Relaxed surfaces of Ga3AlO6 (P21/m)

Miller indices refer to the conventional cell with roughly a = 12.1 Å, b = 3.0 Å, c = 5.8 Å, beta = 103.9°. A slab's termination, or an adsorbate's site, needn't be the most stable one. Unless it was free, the lattice is the bulk crystal's, which may come from another functional.

A (100) slab with H added as an adsorbate (Al4Ga12HO24, net moment 0.3 μB), relaxed in r2SCAN with the first 26 atoms held:
41
Lattice="-5.992 0 0 -2.996 -5.7663 0 0 0 23.8766" pbc="T T F"
O -8.239 -4.88 5.761
O -5.243 -4.88 5.761
O -5.243 -2.365 5.779
O -2.247 -2.365 5.779
Ga -6.741 -3.626 6.031
Ga -3.745 -3.626 6.031
Ga -5.243 -0.735 6.67
Ga -2.247 -0.735 6.67
O -3.745 -0.727 7.76
O -0.749 -0.727 7.76
O -6.741 -3.649 7.922
O -3.745 -3.649 7.922
Ga -5.243 -3.612 8.964
Ga -2.247 -3.612 8.964
Al -3.745 -0.8 9.624
Al -0.749 -0.8 9.624
O -8.239 -5.261 9.819
O -5.243 -5.261 9.819
O -5.243 -1.967 9.753
O -2.247 -1.967 9.753
O -6.741 -3.902 11.623
O -3.745 -3.902 11.623
O -3.745 -0.608 11.557
O -0.749 -0.608 11.557
Al -8.239 -5.069 11.753
Al -5.243 -5.069 11.753
Ga -3.744 -2.262 12.425
Ga -6.741 -2.248 12.423
O -5.24 -2.217 13.505
O -2.249 -2.217 13.505
O -8.261 -5.161 13.607
O -5.22 -5.161 13.606
Ga -6.741 -5.068 14.604
Ga -3.745 -5.159 14.758
Ga -5.299 -2.334 15.408
Ga -2.19 -2.335 15.409
O -3.745 -3.478 15.631
O -6.74 -3.589 15.683
O -0.748 -1.024 15.682
O -3.746 -0.857 15.763
H -3.745 -0.569 16.693
